Relaxed point defects in Sn3GeO5 (P21)

Each is one defect in a periodic cell, named by the atoms that it adds and removes. Nearby atoms may have rearranged, and its site needn't be the most stable one. Unless it was free, the lattice is the bulk crystal's, which may come from another functional.

Cu in place of one Sn atom (CuGe8O40Sn23, charge +1), loosely relaxed in r2SCAN:
72
Lattice="0.6618 0 -10.975 0.3309 -10.0368 -5.4875 -10.4516 0 -5.4737" pbc="T T T"
O -7.981 -9.029 -20.302
Ge -7.242 -9.663 -18.839
O -5.579 -9.123 -18.428
O -2.751 -9.002 -17.525
O -8.267 -8.948 -17.533
O -8.807 -3.149 -17.194
Sn -4.498 -9.912 -16.507
Sn -9.776 -9.949 -16.402
Sn -4.365 -5.012 -16.416
Sn -9.74 -4.804 -16.383
Sn -1.096 -8.775 -16.208
Sn -7.297 -7.432 -16.061
O -5.404 -8.252 -15.665
O -5.921 -4.029 -15.317
O -2.721 -9.311 -14.924
O -8.164 -9.045 -14.858
O -8.602 -4.132 -14.431
O -3.307 -4.245 -14.297
Ge -1.64 -4.788 -13.961
Ge -6.948 -4.668 -13.986
O -6.782 -6.43 -13.945
Sn -4.828 -7.495 -13.745
Sn 0.489 -7.483 -13.703
O -1.442 -6.484 -13.574
Sn -4.391 -2.517 -13.633
Sn -9.614 -2.382 -13.546
Ge -7.445 -9.869 -13.442
Ge -2.134 -9.856 -13.344
O -7.665 -1.399 -13.284
O -2.283 -1.415 -13.257
O -5.824 -9.262 -13.013
O -0.478 -9.267 -13.019
O -6.221 -3.855 -12.554
O -0.879 -3.852 -12.605
O -3.138 -9.082 -12.09
O -8.383 -9.523 -11.968
O -9.09 -3.315 -11.665
O -3.706 -3.077 -11.595
Sn -1.806 -2.449 -11.476
Sn -7.256 -2.41 -11.141
Sn -4.754 -10.01 -10.975
Sn -10.108 -5.009 -10.955
Sn -4.682 -4.881 -10.882
Sn -7.789 -7.758 -10.771
Sn -2.233 -7.433 -10.792
O -0.883 -0.841 -10.793
O -5.813 -8.366 -10.254
O -0.319 -8.226 -10.292
O -1.026 -3.707 -9.967
O -6.377 -4.078 -9.859
O -3.191 -9.053 -9.479
O -9.043 -4.265 -8.913
O -3.63 -4.149 -8.944
O -1.638 -6.273 -8.704
Ge -1.927 -4.535 -8.594
O -7.237 -6.524 -8.549
Ge -7.371 -4.768 -8.522
Sn -5.297 -7.434 -8.409
Sn 0.174 -7.406 -8.362
Sn -9.934 -2.433 -8.212
Sn -4.635 -2.463 -8.056
O -7.904 -1.608 -8.087
Ge -2.524 -9.678 -7.984
O -2.63 -1.58 -7.783
O -0.942 -9.01 -7.541
O -1.243 -3.948 -7.068
O -6.691 -4.108 -7.009
O -4.079 -3.331 -6.181
Cu -10.233 -0.396 -5.862
Sn -7.499 -2.452 -5.815
Sn -2.19 -2.523 -5.689
O -1.389 -4.276 -4.432

Cu in place of one Sn atom (CuGe8O40Sn23, charge -3), loosely relaxed in r2SCAN:
72
Lattice="0.6618 0 -10.975 0.3309 -10.0368 -5.4875 -10.4516 0 -5.4737" pbc="T T T"
Sn -9.251 -9.963 -21.778
O -8.074 -9.058 -20.176
Ge -7.206 -9.834 -18.854
O -5.489 -9.441 -18.574
O -6.509 -6.695 -18.404
O -2.839 -9.096 -17.618
O -8.064 -9.12 -17.421
O -8.78 -3.39 -17.194
Sn -7.273 -7.315 -16.528
Sn -4.385 -9.972 -16.412
Sn -1.834 -7.495 -16.148
O -5.453 -8.251 -15.835
O 0.026 -8.34 -15.705
O -6.112 -4.342 -15.444
O -2.733 -9.085 -14.955
O -8.446 -9.139 -14.729
O -3.161 -4.239 -14.507
O -8.712 -4.264 -14.406
O -1.409 -6.554 -14.058
Ge -1.526 -4.782 -14.085
Ge -7.054 -4.778 -13.97
Sn 0.625 -7.612 -13.804
Sn -5.013 -7.469 -13.836
Sn -4.183 -2.541 -13.769
O -6.91 -6.504 -13.666
Sn -9.741 -2.595 -13.521
Ge -2.117 -9.781 -13.418
O -7.753 -1.555 -13.368
Ge -7.62 -9.739 -13.28
O -5.907 -9.264 -13.078
O -0.455 -9.257 -13.008
O -0.919 -4.022 -12.579
O -6.348 -3.923 -12.562
O -3.154 -9.079 -12.134
O -8.571 -8.938 -12.01
O -3.729 -3.268 -11.803
O -9.077 -3.397 -11.637
Sn -1.85 -2.462 -11.306
Sn -7.232 -2.439 -11.223
Sn -4.815 -9.933 -11.075
Sn 0.607 -5.031 -10.968
Sn -4.773 -4.943 -11.025
Sn -10.041 -0.003 -10.829
Sn -2.176 -7.499 -10.667
Sn -9.814 -5.118 -10.719
O -5.732 -8.27 -10.296
Cu -7.101 -6.882 -10.281
O -0.308 -8.362 -10.235
O -1.002 -4.076 -9.919
O -6.173 -3.845 -9.846
O -3.076 -9.072 -9.468
O -3.666 -4.253 -9.037
O -8.924 -4.269 -8.882
Ge -7.292 -5.156 -8.704
O -1.823 -6.531 -8.612
Ge -2.011 -4.777 -8.596
Sn -5.246 -7.624 -8.312
Sn 0.362 -7.626 -8.295
Sn -4.918 -2.636 -8.252
Sn -9.976 -2.564 -8.131
Ge -2.445 -9.742 -7.949
O -2.596 -1.498 -7.914
O -8.051 -1.486 -7.765
O -0.795 -9.265 -7.518
O -6.569 -4.075 -7.256
O -1.348 -4.041 -7.128
O -4.163 -3.372 -6.339
Sn -2.272 -2.527 -5.94
Sn -7.538 -2.609 -5.797
Sn -5.146 -5.105 -5.727
O -1.107 -4.198 -4.405
O -2.96 -1.478 -2.458

Cu in place of one Sn atom (CuGe8O40Sn23, charge -2, atomic moments summing to 0.6 μB), relaxed in r2SCAN:
72
Lattice="0.6618 0 -10.975 0.3309 -10.0368 -5.4875 -10.4516 0 -5.4737" pbc="T T T"
O -7.91 -9.088 -20.197
Ge -7.156 -9.818 -18.785
O -5.508 -9.245 -18.413
O -2.833 -9.056 -17.599
O -8.15 -9.176 -17.431
O -8.759 -3.369 -17.193
Sn -4.38 -9.99 -16.452
Sn -4.374 -5.012 -16.428
Sn -1.748 -7.536 -16.179
Sn -7.317 -7.522 -16.092
O -0.065 -8.608 -15.726
O -5.416 -8.334 -15.676
O -5.996 -4.121 -15.325
O -2.825 -9.01 -14.903
O -8.196 -9.056 -14.799
O -3.248 -4.216 -14.458
O -8.652 -4.256 -14.391
Sn 0.663 -7.776 -13.962
O -6.825 -6.531 -13.965
O -1.411 -6.496 -14.037
Ge -6.998 -4.764 -13.977
Ge -1.585 -4.745 -14.036
Sn -4.844 -7.541 -13.77
Sn -9.629 -2.527 -13.602
Sn -4.254 -2.509 -13.599
Ge -2.126 -9.78 -13.448
Ge -7.517 -9.829 -13.337
O -7.629 -1.548 -13.304
O -5.852 -9.276 -12.963
O -0.473 -9.325 -12.953
O -0.919 -3.945 -12.573
O -6.333 -4.045 -12.485
O -3.134 -9.096 -12.122
O -8.534 -9.394 -11.95
O -9.113 -3.329 -11.659
O -3.692 -3.283 -11.728
Sn -1.708 -2.225 -11.258
Sn -7.242 -2.509 -11.171
Sn 0.565 -4.985 -11.083
Sn -4.7 -10.031 -10.972
Sn -4.676 -4.963 -10.973
Sn -2.142 -7.477 -10.787
Sn -7.806 -7.798 -10.729
Sn -10.001 -4.989 -10.743
O -5.82 -8.437 -10.212
O -0.274 -8.298 -10.247
O -0.919 -3.937 -9.922
O -6.338 -4.155 -9.839
O -3.139 -9.005 -9.508
O -3.61 -4.228 -8.982
O -9.007 -4.256 -8.92
O -1.705 -6.425 -8.674
Ge -1.916 -4.662 -8.61
Ge -7.361 -4.785 -8.493
Sn -5.27 -7.492 -8.365
O -7.2 -6.541 -8.403
Sn 0.189 -7.505 -8.286
Sn -4.625 -2.518 -8.163
Ge -2.525 -9.703 -7.986
O -2.667 -1.503 -7.977
Sn -10.12 -2.245 -7.917
O -7.998 -1.563 -7.94
O -0.876 -9.188 -7.639
O -1.274 -3.966 -7.115
O -6.657 -4.042 -7.024
O -4.064 -3.345 -6.254
Sn -7.565 -2.51 -5.759
Sn -2.171 -2.513 -5.804
Sn 0.318 -0.008 -5.414
O -1.29 -4.06 -4.424
O -2.996 -1.437 -2.457
Cu -0.402 -0.222 -0.46

Cu in place of one Sn atom (CuGe8O40Sn23, atomic moments summing to 1 μB), loosely relaxed in r2SCAN:
72
Lattice="0.6618 0 -10.975 0.3309 -10.0368 -5.4875 -10.4516 0 -5.4737" pbc="T T T"
O -7.84 -9.008 -20.373
Ge -7.193 -9.726 -18.875
O -5.533 -9.234 -18.439
O -8.204 -9.05 -17.548
O -2.786 -9.147 -17.546
O -8.896 -3.565 -17.283
Sn -4.414 -10.03 -16.455
Sn -9.731 -10.01 -16.371
Sn -7.219 -7.458 -16.194
Sn -1.895 -7.535 -16.187
Sn -9.693 -5.116 -16.143
O -5.375 -8.348 -15.68
O -0.007 -8.349 -15.68
O -5.935 -3.963 -15.349
O -2.784 -9.088 -14.895
O -8.179 -8.956 -14.895
O -3.255 -4.19 -14.564
O -8.609 -4.186 -14.457
O -6.786 -6.441 -14.061
O -1.497 -6.542 -14.037
Ge -1.677 -4.786 -14.049
Ge -6.924 -4.669 -14.048
Sn -4.848 -7.494 -13.782
Sn 0.505 -7.527 -13.77
Sn -4.269 -2.475 -13.683
Sn -9.641 -2.433 -13.66
Ge -2.133 -9.761 -13.383
Ge -7.552 -9.741 -13.411
O -7.71 -1.452 -13.376
O -5.903 -9.18 -12.949
O -0.485 -9.24 -12.943
O -0.993 -4.048 -12.558
O -6.321 -3.956 -12.532
O -3.162 -9.111 -12.064
O -8.553 -9.04 -12.076
O -9.144 -3.345 -11.798
O -3.709 -3.338 -11.789
Sn -1.832 -2.499 -11.28
Sn -7.319 -2.48 -11.182
Sn -10.107 -10.01 -10.966
Sn -4.819 -10.024 -11.04
Sn -4.718 -4.993 -11.026
Sn -7.58 -7.484 -10.675
Sn -2.216 -7.543 -10.641
O -0.345 -8.382 -10.158
O -5.713 -8.347 -10.21
O -6.267 -4.062 -9.881
O -0.901 -4.101 -9.781
O -3.112 -9.082 -9.387
O -8.914 -4.307 -9.131
O -3.597 -4.23 -8.996
Ge -7.296 -4.771 -8.585
O -7.09 -6.529 -8.541
O -1.789 -6.533 -8.499
Ge -1.968 -4.767 -8.497
Sn -5.132 -7.55 -8.302
Sn 0.212 -7.518 -8.276
Sn -4.636 -2.5 -8.234
O -8.081 -1.44 -7.969
Ge -2.431 -9.795 -7.906
O -2.628 -1.498 -7.854
O -0.783 -9.259 -7.462
O -6.725 -3.978 -7.099
O -1.406 -4.073 -6.946
O -4.156 -3.267 -6.313
Sn -7.844 -2.4 -6.048
Sn -2.279 -2.441 -5.825
Sn -5.175 -4.933 -5.573
Sn 0.331 -5.005 -5.549
O -1.058 -4.048 -4.138
Cu 0.091 -3.772 -2.534
O -2.891 -1.526 -2.415

Cu in place of one Sn atom (CuGe8O40Sn23, charge +3), loosely relaxed in r2SCAN:
72
Lattice="0.6618 0 -10.975 0.3309 -10.0368 -5.4875 -10.4516 0 -5.4737" pbc="T T T"
O -7.986 -9.106 -20.147
Ge -7.206 -9.794 -18.717
O -5.577 -9.213 -18.257
O -8.245 -9.261 -17.353
O -2.808 -9.16 -17.44
O -8.742 -3.046 -17.037
Sn -9.611 -4.84 -16.423
Sn -4.458 -10.007 -16.337
Sn -7.312 -7.558 -16.102
Sn -1.891 -7.491 -16.057
O -0.091 -8.518 -15.554
O -5.484 -8.382 -15.522
O -5.985 -3.828 -15.518
O -2.893 -8.944 -14.768
O -8.35 -9.02 -14.682
O -3.21 -4.193 -14.469
O -8.61 -4.161 -14.446
Ge -1.501 -4.679 -14.158
O -1.348 -6.439 -14.096
O -6.72 -6.316 -14.122
Ge -6.908 -4.568 -14.106
Sn -4.928 -7.525 -13.666
Sn -4.273 -2.478 -13.659
Sn 0.512 -7.686 -13.624
Sn -9.572 -2.424 -13.615
Ge -2.28 -9.838 -13.35
Ge -7.731 -9.91 -13.301
O -7.565 -1.527 -13.319
O -6.131 -9.266 -12.816
O -0.699 -9.271 -12.755
O -0.739 -3.919 -12.722
O -6.06 -3.807 -12.722
O -3.446 -9.453 -12.014
O -8.697 -9.667 -11.789
O -9.027 -3.33 -11.778
O -3.549 -3.119 -11.709
Sn -1.614 -2.494 -11.566
Sn -7.202 -2.471 -11.218
Sn 0.231 -0.086 -11.097
Sn -10.041 -4.997 -11.001
Sn -4.528 -4.938 -11.017
Sn -2.235 -7.62 -10.665
Sn -7.756 -7.74 -10.529
O -5.838 -8.593 -10.089
O -0.324 -8.309 -10.127
O -0.926 -3.796 -10.062
O -6.297 -4.224 -10.031
O -3.142 -9.05 -9.324
O -8.989 -4.482 -9.108
O -3.566 -4.215 -9.087
O -1.6 -6.321 -8.815
O -7.115 -6.66 -8.656
Ge -7.32 -4.902 -8.721
Ge -1.866 -4.581 -8.7
Sn -5.164 -7.64 -8.28
Sn 0.254 -7.428 -8.291
Sn -4.586 -2.543 -8.258
Cu -9.636 -2.913 -8.106
O -2.656 -1.552 -8.139
O -8.018 -1.648 -7.98
Ge -2.488 -9.713 -7.844
O -0.821 -9.2 -7.397
O -6.716 -4.193 -7.186
O -1.163 -3.869 -7.245
O -4.013 -3.421 -6.363
Sn -7.442 -2.603 -6.112
Sn -2.169 -2.489 -5.881
Sn -5.483 -0.134 -5.659
Sn -4.957 -5.006 -5.44
Sn 0.229 -0.043 -5.297
O -1.236 -4.004 -4.544
O -2.79 -1.461 -2.351

Cu in place of one Sn atom (CuGe8O40Sn23, charge +2, atomic moments summing to 1 μB), loosely relaxed in r2SCAN:
72
Lattice="0.6618 0 -10.975 0.3309 -10.0368 -5.4875 -10.4516 0 -5.4737" pbc="T T T"
O -7.843 -9.038 -20.383
Ge -7.21 -9.722 -18.857
O -5.558 -9.232 -18.406
O -8.241 -9.035 -17.556
O -2.778 -9.252 -17.468
O -8.868 -3.665 -17.304
Sn -9.756 -10.015 -16.374
Sn -1.894 -7.612 -16.166
Sn -7.223 -7.453 -16.188
Sn -9.657 -5.154 -16.08
O -5.379 -8.297 -15.661
O -0.031 -8.469 -15.589
O -6.044 -3.791 -15.504
O -8.179 -8.947 -14.877
O -2.859 -9.088 -14.827
O -3.31 -4.212 -14.536
O -8.608 -4.132 -14.484
O -1.546 -6.585 -14.057
O -6.71 -6.314 -14.142
Ge -1.714 -4.832 -14.094
Ge -6.9 -4.554 -14.105
Sn -4.831 -7.453 -13.772
Sn 0.434 -7.558 -13.704
Sn -9.652 -2.409 -13.637
Sn -4.209 -2.435 -13.644
Ge -7.578 -9.705 -13.383
O -7.713 -1.451 -13.364
Ge -2.191 -9.805 -13.347
O -0.578 -9.235 -12.851
O -5.94 -9.14 -12.915
O -0.971 -4.119 -12.606
O -6.212 -3.834 -12.634
O -8.613 -9.017 -12.074
O -3.257 -9.3 -11.983
O -9.111 -3.365 -11.828
O -3.622 -3.216 -11.727
Sn -1.681 -2.534 -11.363
Sn -7.301 -2.47 -11.221
Sn -10.096 -5.026 -11.07
Sn -4.625 -4.936 -11.03
Sn -10.079 -10.01 -10.939
Sn -4.796 -0.002 -10.906
Sn -2.276 -7.656 -10.617
Sn -7.586 -7.454 -10.608
O -5.704 -8.324 -10.177
O -0.379 -8.421 -10.111
O -6.258 -4.068 -9.95
O -0.912 -4.104 -9.862
O -3.157 -9.134 -9.307
O -8.903 -4.314 -9.17
O -3.595 -4.256 -9.014
Ge -7.278 -4.767 -8.652
O -7.063 -6.519 -8.543
O -1.788 -6.539 -8.546
Ge -1.957 -4.776 -8.538
Sn 0.19 -7.523 -8.271
Sn -4.586 -2.493 -8.284
Sn -5.11 -7.586 -8.242
O -2.586 -1.548 -7.901
O -8.039 -1.424 -7.901
Ge -2.414 -9.817 -7.85
O -0.778 -9.252 -7.377
O -6.716 -3.941 -7.166
O -1.349 -4.082 -7.008
O -4.13 -3.264 -6.344
Sn -7.864 -2.508 -6.104
Sn -2.234 -2.478 -5.857
Sn -5.193 -4.87 -5.601
Sn -5.343 0.001 -5.589
O -1.076 -4.118 -4.177
Cu 0.093 -3.869 -2.566
O -2.794 -1.559 -2.373

Co in place of one Ge atom (CoGe7O40Sn24, charge -1, atomic moments summing to 3.8 μB), loosely relaxed in r2SCAN:
72
Lattice="0.6618 0 -10.975 0.3309 -10.0368 -5.4875 -10.4516 0 -5.4737" pbc="T T T"
Sn -9.41 -10.011 -21.878
O -7.979 -8.925 -20.382
Co -7.132 -9.84 -18.895
O -5.696 -8.947 -18.122
O -8.383 -9.028 -17.654
O -2.877 -9.054 -17.643
O -8.815 -3.333 -17.235
Sn -9.747 -5.04 -16.473
Sn -9.772 -10.024 -16.446
Sn -4.322 -10.009 -16.413
Sn -7.1 -7.681 -16.382
Sn -1.821 -7.453 -16.051
O 0.018 -8.362 -15.68
O -5.292 -8.404 -15.538
O -5.991 -4.042 -15.349
O -8.066 -9.119 -14.977
O -2.683 -9.131 -14.951
O -8.659 -4.263 -14.489
O -3.251 -4.165 -14.505
O -6.82 -6.519 -14.063
O -1.546 -6.534 -14.026
Ge -7.002 -4.766 -14.049
Ge -1.626 -4.781 -14.04
Sn 0.822 -7.734 -13.751
Sn -4.92 -7.495 -13.687
Sn -9.68 -2.537 -13.666
Sn -4.27 -2.5 -13.625
Ge -7.518 -9.772 -13.416
Ge -2.106 -9.805 -13.411
O -7.762 -1.577 -13.404
O -2.317 -1.501 -13.375
O -0.457 -9.329 -12.959
O -5.91 -9.224 -12.857
O -0.943 -4.041 -12.564
O -6.363 -4.061 -12.536
O -8.574 -9.096 -12.128
O -3.137 -9.128 -12.104
O -3.735 -3.396 -11.76
O -9.157 -3.364 -11.748
Sn -7.284 -2.482 -11.322
Sn -1.857 -2.549 -11.257
Sn -4.763 -5.032 -10.964
Sn -10.099 -5.035 -10.938
Sn -7.561 -7.562 -10.668
Sn -2.19 -7.541 -10.715
O -0.319 -8.364 -10.196
O -5.764 -8.5 -10.022
O -0.942 -4.177 -9.91
O -6.317 -4.051 -9.87
O -3.069 -9.108 -9.463
O -8.987 -4.202 -8.991
O -3.59 -4.239 -9.001
Ge -1.949 -4.794 -8.558
O -1.789 -6.56 -8.549
O -7.178 -6.476 -8.548
Ge -7.335 -4.713 -8.55
Sn 0.182 -7.541 -8.285
Sn -5.22 -7.485 -8.192
Sn -10.026 -2.504 -8.163
Sn -4.596 -2.513 -8.181
Ge -2.473 -9.766 -7.913
O -8.032 -1.505 -7.899
O -2.633 -1.538 -7.915
O -0.825 -9.257 -7.477
O -1.314 -4.088 -7.054
O -6.698 -4.005 -7.043
O -4.084 -3.346 -6.281
Sn -7.614 -2.465 -5.78
Sn -2.192 -2.537 -5.791
Sn -5.08 -4.985 -5.477
Sn -5.018 -0.024 -5.423
O -1.253 -4.123 -4.389

Co in place of one Ge atom (CoGe7O40Sn24, charge +1, atomic moments summing to 3.8 μB), loosely relaxed in r2SCAN:
72
Lattice="0.6618 0 -10.975 0.3309 -10.0368 -5.4875 -10.4516 0 -5.4737" pbc="T T T"
O -8.1 -8.73 -20.367
Co -7.23 -9.666 -18.86
O -5.59 -9.092 -18.284
O -8.616 -8.683 -17.82
O -2.767 -9.112 -17.492
O -8.764 -3.347 -17.248
Sn -4.531 -9.984 -16.529
Sn -9.775 -5.003 -16.47
Sn -9.726 -9.947 -16.43
Sn -1.962 -7.608 -16.145
Sn -7.143 -7.384 -16.114
O -0.123 -8.54 -15.765
O -5.306 -8.281 -15.623
O -5.941 -4.101 -15.374
O -8.044 -9.059 -15.013
O -2.868 -9.031 -14.791
O -8.621 -4.214 -14.498
O -3.082 -4.496 -14.356
O -6.798 -6.506 -14.068
Ge -1.371 -4.854 -13.978
Ge -6.976 -4.735 -14.048
Sn 0.627 -8.071 -13.924
O -0.767 -6.558 -13.856
Sn -4.784 -7.561 -13.697
Sn -4.136 -2.688 -13.673
Sn -9.68 -2.513 -13.677
Ge -7.479 -9.77 -13.46
Ge -2.238 -9.866 -13.363
O -2.27 -1.519 -13.34
O -7.836 -1.391 -13.342
O -0.565 -9.408 -12.972
O -5.843 -9.271 -12.951
O -6.331 -4.004 -12.562
O -0.843 -4.015 -12.499
O -8.515 -9.079 -12.154
O -3.172 -9.18 -11.999
O -9.152 -3.346 -11.77
O -3.697 -3.379 -11.704
Sn -7.283 -2.479 -11.321
Sn -1.842 -2.518 -11.196
Sn -10.111 -5.014 -10.998
Sn -4.732 -5.012 -10.921
Sn -7.594 -7.449 -10.765
Sn -2.264 -7.565 -10.65
O -0.389 -8.39 -10.168
O -5.842 -8.44 -10.123
O -0.968 -4.161 -9.866
O -6.339 -4.032 -9.891
O -3.178 -9.07 -9.352
O -9.004 -4.236 -8.984
O -3.634 -4.279 -8.937
O -7.212 -6.481 -8.59
Ge -7.34 -4.714 -8.566
O -1.807 -6.56 -8.482
Ge -1.973 -4.792 -8.521
Sn -5.268 -7.491 -8.293
Sn 0.167 -7.484 -8.317
Sn -9.983 -2.499 -8.166
Sn -4.662 -2.547 -8.13
Ge -2.474 -9.792 -7.891
O -2.678 -1.587 -7.913
O -7.999 -1.495 -7.945
O -0.81 -9.253 -7.495
O -6.651 -4.023 -7.071
O -1.314 -4.082 -7.026
O -4.08 -3.335 -6.193
Sn -7.576 -2.502 -5.774
Sn -2.179 -2.521 -5.775
Sn -5.046 -5.042 -5.531
Sn -5.134 -0.043 -5.408
O -1.18 -4.089 -4.373
Sn -0.016 -0.054 -0.233

Co in place of one Ge atom (CoGe7O40Sn24, charge +3, atomic moments summing to 3.8 μB), relaxed in r2SCAN:
72
Lattice="0.6618 0 -10.975 0.3309 -10.0368 -5.4875 -10.4516 0 -5.4737" pbc="T T T"
O -8.161 -8.743 -20.413
Co -7.504 -9.87 -18.924
O -5.857 -9.328 -18.347
O -8.639 -8.685 -17.817
O -2.85 -9.157 -17.492
O -8.705 -3.354 -17.29
Sn -9.764 -4.964 -16.555
Sn -9.782 -9.927 -16.434
Sn -2.008 -7.663 -16.163
Sn -7.187 -7.451 -16.167
O -0.202 -8.602 -15.681
O -5.327 -8.308 -15.724
O -5.844 -4.14 -15.392
O -8.048 -9.093 -15.036
O -2.928 -9.044 -14.768
O -8.487 -4.275 -14.528
O -3.078 -4.445 -14.391
O -6.784 -6.588 -14.114
Ge -6.854 -4.828 -14.084
Sn 0.594 -8.031 -13.906
Ge -1.394 -4.806 -13.925
Sn -4.742 -7.598 -13.786
O -0.752 -6.487 -13.794
Sn -4.185 -2.673 -13.771
O -8.934 -1.294 -13.715
Ge -7.452 -9.773 -13.483
Sn -9.759 -3.07 -13.515
Ge -2.244 -9.797 -13.32
O -2.267 -1.483 -13.331
O -5.808 -9.284 -12.995
O -0.61 -9.289 -12.87
O -6.242 -4.059 -12.606
O -0.948 -4.009 -12.381
O -8.479 -9.117 -12.152
O -3.208 -9.085 -11.989
O -3.754 -3.312 -11.795
O -9.032 -3.583 -11.698
Sn -7.186 -2.618 -11.285
Sn -1.948 -2.352 -11.319
Sn -4.954 -0.01 -11.09
Sn -4.649 -5.007 -10.997
Sn -7.6 -7.481 -10.832
Sn -2.246 -7.532 -10.638
Sn -9.997 -5.13 -10.64
O -5.884 -8.481 -10.142
O -0.383 -8.355 -10.106
O -6.322 -4.013 -9.92
O -0.544 -3.85 -9.567
O -3.177 -9.027 -9.349
O -3.441 -4.109 -9.086
O -8.941 -4.188 -8.962
O -7.238 -6.475 -8.624
Ge -7.279 -4.714 -8.551
O -1.713 -6.369 -8.458
Ge -1.857 -4.625 -8.511
Sn 0.186 -7.472 -8.259
Sn -5.432 -7.655 -8.243
Sn -4.533 -2.499 -8.119
Sn -9.927 -2.398 -8.142
O -7.946 -1.508 -7.982
Ge -2.485 -9.74 -7.886
O -2.601 -1.521 -7.799
O -0.857 -9.173 -7.421
O -6.575 -4.031 -7.076
O -1.095 -3.775 -7.085
O -3.922 -3.457 -6.285
Sn -7.515 -2.527 -5.779
Sn -4.972 -5.109 -5.577
Sn -2.213 -2.441 -5.609
Sn -10.435 -0.041 -5.603
Sn -5.132 -0.03 -5.46
O -1.153 -4.058 -4.314

Co in place of one Ge atom (CoGe7O40Sn24, charge -3, atomic moments summing to 2.1 μB), loosely relaxed in r2SCAN:
72
Lattice="0.6618 0 -10.975 0.3309 -10.0368 -5.4875 -10.4516 0 -5.4737" pbc="T T T"
Sn -9.281 -10.004 -21.75
O -8.004 -8.84 -20.397
Sn -9.529 -7.708 -19.221
O -5.701 -8.805 -18.06
O -2.882 -9.047 -17.67
O -8.395 -8.894 -17.633
O -8.802 -3.354 -17.189
Sn -4.502 -9.957 -16.629
Sn -7.038 -7.622 -16.562
Sn -9.695 -9.992 -16.458
Sn -9.739 -5.089 -16.459
Sn -4.428 -4.991 -16.452
Sn -1.815 -7.506 -16.005
O 0.018 -8.402 -15.657
O -5.339 -8.419 -15.526
O -6.021 -4.07 -15.336
O -8.095 -9.095 -14.965
O -2.685 -9.139 -14.932
O -8.705 -4.399 -14.475
O -3.271 -4.169 -14.498
O -1.588 -6.529 -14.022
Ge -7.018 -4.789 -14.008
Ge -1.641 -4.783 -14.04
O -6.807 -6.529 -13.927
Sn -4.92 -7.512 -13.708
Sn -9.644 -2.567 -13.706
Sn -4.29 -2.483 -13.62
O -7.651 -1.952 -13.572
Ge -7.522 -9.754 -13.425
Ge -2.074 -9.802 -13.413
Co -7.515 -0.089 -13.343
O -0.425 -9.311 -12.96
O -5.898 -9.247 -12.865
O -0.968 -4.038 -12.562
O -6.335 -4.088 -12.5
O -3.113 -9.157 -12.092
O -8.549 -9.068 -12.116
O -9.208 -3.385 -11.759
O -3.738 -3.359 -11.749
Sn -7.338 -2.414 -11.447
Sn -1.845 -2.532 -11.273
Sn -4.794 -5.01 -10.986
Sn -4.706 -10.032 -10.907
Sn -7.578 -7.499 -10.663
Sn -2.177 -7.545 -10.729
O -0.321 -8.37 -10.2
O -5.761 -8.446 -10.055
O -0.95 -4.18 -9.912
O -6.251 -4.007 -9.818
O -3.079 -9.105 -9.478
O -8.975 -4.174 -8.97
O -3.587 -4.212 -8.99
O -1.793 -6.562 -8.57
Ge -1.958 -4.798 -8.561
O -7.178 -6.431 -8.53
Ge -7.313 -4.667 -8.543
Sn 0.19 -7.575 -8.287
Sn -5.221 -7.449 -8.21
Sn -4.604 -2.495 -8.189
Sn -10.005 -2.487 -8.124
Ge -2.471 -9.756 -7.93
O -8.041 -1.489 -7.878
O -2.607 -1.54 -7.908
O -0.82 -9.273 -7.521
O -1.362 -4.126 -7.027
O -6.682 -3.972 -7.024
O -4.102 -3.329 -6.269
Sn -2.193 -2.527 -5.803
Sn -7.611 -2.464 -5.706
Sn 0.326 -5.044 -5.456
O -1.263 -4.115 -4.375
O -2.989 -1.493 -2.416

Co in place of one Ge atom (CoGe7O40Sn24, charge -2, atomic moments summing to 2.9 μB), loosely relaxed in r2SCAN:
72
Lattice="0.6618 0 -10.975 0.3309 -10.0368 -5.4875 -10.4516 0 -5.4737" pbc="T T T"
Sn -9.391 -9.99 -21.872
O -8.03 -8.9 -20.438
Sn -9.617 -7.707 -19.243
Co -7.165 -9.845 -18.929
O -5.659 -8.914 -18.054
O -2.841 -9.053 -17.637
O -8.399 -8.962 -17.635
O -8.808 -3.343 -17.208
Sn -4.383 -9.981 -16.494
Sn -7.057 -7.664 -16.477
Sn -9.737 -5.064 -16.457
Sn -4.436 -5 -16.46
Sn -9.739 -10.002 -16.443
Sn -1.844 -7.469 -16.034
O -0.008 -8.363 -15.697
O -5.304 -8.412 -15.511
O -6 -4.052 -15.338
O -8.074 -9.104 -14.979
O -2.699 -9.127 -14.937
O -8.669 -4.316 -14.476
O -3.258 -4.169 -14.498
O -6.81 -6.518 -13.978
O -1.556 -6.53 -14.021
Ge -7.001 -4.774 -14.022
Ge -1.628 -4.779 -14.037
Sn -4.918 -7.498 -13.682
Sn -9.62 -2.527 -13.684
Sn -4.268 -2.494 -13.617
Ge -7.518 -9.765 -13.429
Ge -2.095 -9.807 -13.416
O -7.699 -1.723 -13.435
O -0.439 -9.326 -12.983
O -5.908 -9.233 -12.853
O -0.948 -4.038 -12.56
O -6.349 -4.062 -12.513
O -8.568 -9.076 -12.143
O -3.118 -9.147 -12.091
O -3.732 -3.393 -11.754
O -9.177 -3.37 -11.744
Sn -7.308 -2.424 -11.4
Sn -1.853 -2.547 -11.25
Sn -4.793 -5.026 -10.974
Sn -10.109 -5.034 -10.936
Sn -7.565 -7.545 -10.683
Sn -2.197 -7.541 -10.71
O -0.325 -8.353 -10.21
O -5.785 -8.519 -10.016
O -0.944 -4.185 -9.907
O -6.296 -4.038 -9.842
O -3.074 -9.115 -9.463
O -8.988 -4.208 -8.972
O -3.589 -4.23 -8.996
O -1.791 -6.563 -8.551
Ge -1.953 -4.797 -8.555
O -7.178 -6.478 -8.537
Ge -7.329 -4.713 -8.547
Sn 0.196 -7.546 -8.302
Sn -5.218 -7.501 -8.191
Sn -4.608 -2.511 -8.187
Sn -10.019 -2.506 -8.143
Ge -2.457 -9.768 -7.918
O -8.036 -1.499 -7.887
O -2.629 -1.541 -7.916
O -0.802 -9.267 -7.518
O -1.339 -4.111 -7.034
O -6.7 -4.003 -7.033
O -4.102 -3.349 -6.276
Sn -7.613 -2.464 -5.753
Sn -2.201 -2.539 -5.801
Sn -5.021 -0.026 -5.42
O -1.254 -4.116 -4.379
O -2.968 -1.503 -2.403
